Relaxed structures from a DFT study of the etch step CHF3(g) → CHF2 (on 1 Ir) + F (on 1 Ir) (CHF3 breaking its C-F bond) on bare Ir(111)

They can include metastable forms and reference structures, such as a clean host or a free molecule. Learned potentials proposed many of the starting structures, and made any amorphous part.

A slab (CF3HIr64), relaxed in r2SCAN+rVV10 with the first 32 atoms held:
69
Lattice="10.8437 0 0 -5.4218 9.3909 0 0 0 25" pbc="T T F"
Ir 0 1.565 6
Ir 2.711 1.565 6
Ir 5.422 1.565 6
Ir 8.133 1.565 6
Ir -1.355 3.913 6
Ir 1.355 3.913 6
Ir 4.066 3.913 6
Ir 6.777 3.913 6
Ir -2.711 6.261 6
Ir 0 6.261 6
Ir 2.711 6.261 6
Ir 5.422 6.261 6
Ir -4.066 8.608 6
Ir -1.355 8.608 6
Ir 1.355 8.608 6
Ir 4.066 8.608 6
Ir 1.355 0.783 8.213
Ir 4.066 0.783 8.213
Ir 6.777 0.783 8.213
Ir 9.488 0.783 8.213
Ir 0 3.13 8.213
Ir 2.711 3.13 8.213
Ir 5.422 3.13 8.213
Ir 8.133 3.13 8.213
Ir -1.356 5.478 8.213
Ir 1.355 5.478 8.213
Ir 4.066 5.478 8.213
Ir 6.777 5.478 8.213
Ir -2.711 7.826 8.213
Ir 0 7.826 8.213
Ir 2.711 7.826 8.213
Ir 5.422 7.826 8.213
Ir 2.708 0.002 10.392
Ir 5.42 0.001 10.394
Ir 8.131 0.001 10.393
Ir 10.841 0.001 10.393
Ir 1.353 2.349 10.393
Ir 4.064 2.35 10.392
Ir 6.775 2.349 10.393
Ir 9.486 2.349 10.392
Ir -0.002 4.696 10.393
Ir 2.708 4.696 10.391
Ir 5.42 4.697 10.393
Ir 8.13 4.697 10.393
Ir -1.357 7.044 10.394
Ir 1.354 7.045 10.393
Ir 4.065 7.045 10.391
Ir 6.774 7.045 10.393
Ir 0 1.565 12.569
Ir 2.711 1.565 12.569
Ir 5.422 1.566 12.568
Ir 8.133 1.565 12.569
Ir -1.356 3.912 12.569
Ir 1.356 3.913 12.569
Ir 4.067 3.912 12.568
Ir 6.778 3.912 12.569
Ir -2.711 6.26 12.569
Ir -0.001 6.259 12.569
Ir 2.714 6.258 12.567
Ir 5.422 6.26 12.569
Ir -4.066 8.608 12.569
Ir -1.356 8.609 12.568
Ir 1.356 8.61 12.569
Ir 4.067 8.607 12.57
H 2.326 6.666 15.461
F 1.395 8.429 15.7
F 0.354 6.525 15.804
C 1.525 7.135 16.041
F 1.777 7.071 17.349

A slab (CF3HIr64), relaxed in r2SCAN+rVV10 with the first 32 atoms held:
69
Lattice="10.8437 0 0 -5.4218 9.3909 0 0 0 25" pbc="T T F"
Ir 0 1.565 6
Ir 2.711 1.565 6
Ir 5.422 1.565 6
Ir 8.133 1.565 6
Ir -1.355 3.913 6
Ir 1.355 3.913 6
Ir 4.066 3.913 6
Ir 6.777 3.913 6
Ir -2.711 6.261 6
Ir 0 6.261 6
Ir 2.711 6.261 6
Ir 5.422 6.261 6
Ir -4.066 8.608 6
Ir -1.355 8.608 6
Ir 1.355 8.608 6
Ir 4.066 8.608 6
Ir 1.355 0.783 8.213
Ir 4.066 0.783 8.213
Ir 6.777 0.783 8.213
Ir 9.488 0.783 8.213
Ir 0 3.13 8.213
Ir 2.711 3.13 8.213
Ir 5.422 3.13 8.213
Ir 8.133 3.13 8.213
Ir -1.356 5.478 8.213
Ir 1.355 5.478 8.213
Ir 4.066 5.478 8.213
Ir 6.777 5.478 8.213
Ir -2.711 7.826 8.213
Ir 0 7.826 8.213
Ir 2.711 7.826 8.213
Ir 5.422 7.826 8.213
Ir 2.708 0.002 10.393
Ir 5.42 0.001 10.393
Ir 8.131 0.002 10.392
Ir 10.84 0.002 10.392
Ir 1.353 2.349 10.392
Ir 4.064 2.349 10.393
Ir 6.775 2.349 10.392
Ir 9.486 2.348 10.392
Ir -0.002 4.696 10.393
Ir 2.709 4.697 10.393
Ir 5.419 4.697 10.393
Ir 8.13 4.696 10.393
Ir -1.358 7.045 10.393
Ir 1.353 7.045 10.393
Ir 4.064 7.045 10.392
Ir 6.774 7.045 10.393
Ir 0.001 1.565 12.569
Ir 2.711 1.565 12.569
Ir 5.422 1.565 12.569
Ir 8.133 1.565 12.569
Ir -1.355 3.912 12.569
Ir 1.356 3.912 12.569
Ir 4.067 3.913 12.57
Ir 6.778 3.912 12.569
Ir -2.712 6.259 12.568
Ir 0.002 6.259 12.568
Ir 2.712 6.26 12.569
Ir 5.422 6.26 12.57
Ir -4.066 8.608 12.569
Ir -1.355 8.61 12.568
Ir 1.356 8.608 12.569
Ir 4.067 8.608 12.569
F -2.476 6.417 15.815
F -0.304 6.457 15.805
F -1.425 8.319 15.798
C -1.399 7.067 16.274
H -1.394 7.074 17.366

A slab (CF3HIr64), relaxed in r2SCAN+rVV10 with the first 32 atoms held:
69
Lattice="10.8437 0 0 -5.4218 9.3909 0 0 0 25" pbc="T T F"
Ir 0 1.565 6
Ir 2.711 1.565 6
Ir 5.422 1.565 6
Ir 8.133 1.565 6
Ir -1.355 3.913 6
Ir 1.355 3.913 6
Ir 4.066 3.913 6
Ir 6.777 3.913 6
Ir -2.711 6.261 6
Ir 0 6.261 6
Ir 2.711 6.261 6
Ir 5.422 6.261 6
Ir -4.066 8.608 6
Ir -1.355 8.608 6
Ir 1.355 8.608 6
Ir 4.066 8.608 6
Ir 1.355 0.783 8.213
Ir 4.066 0.783 8.213
Ir 6.777 0.783 8.213
Ir 9.488 0.783 8.213
Ir 0 3.13 8.213
Ir 2.711 3.13 8.213
Ir 5.422 3.13 8.213
Ir 8.133 3.13 8.213
Ir -1.356 5.478 8.213
Ir 1.355 5.478 8.213
Ir 4.066 5.478 8.213
Ir 6.777 5.478 8.213
Ir -2.711 7.826 8.213
Ir 0 7.826 8.213
Ir 2.711 7.826 8.213
Ir 5.422 7.826 8.213
Ir 2.709 0 10.392
Ir 5.421 0 10.394
Ir 8.131 0.001 10.392
Ir 10.842 0 10.392
Ir 1.354 2.348 10.392
Ir 4.064 2.348 10.393
Ir 6.775 2.349 10.393
Ir 9.486 2.348 10.392
Ir -0.002 4.696 10.394
Ir 2.709 4.696 10.394
Ir 5.42 4.696 10.393
Ir 8.13 4.697 10.392
Ir -1.358 7.044 10.394
Ir 1.353 7.043 10.394
Ir 4.065 7.044 10.39
Ir 6.774 7.044 10.393
Ir 0.001 1.562 12.566
Ir 2.713 1.562 12.568
Ir 5.423 1.564 12.569
Ir 8.134 1.563 12.569
Ir -1.355 3.91 12.566
Ir 1.358 3.909 12.569
Ir 4.069 3.911 12.57
Ir 6.779 3.912 12.569
Ir -2.709 6.258 12.57
Ir 0.001 6.26 12.57
Ir 2.714 6.26 12.568
Ir 5.423 6.259 12.57
Ir -4.064 8.606 12.569
Ir -1.353 8.607 12.569
Ir 1.358 8.606 12.572
Ir 4.068 8.606 12.568
H 2.11 6.028 15.535
F 1.288 4.207 15.714
F 0.11 6.033 15.717
C 1.3 5.507 16.052
F 1.438 5.594 17.376
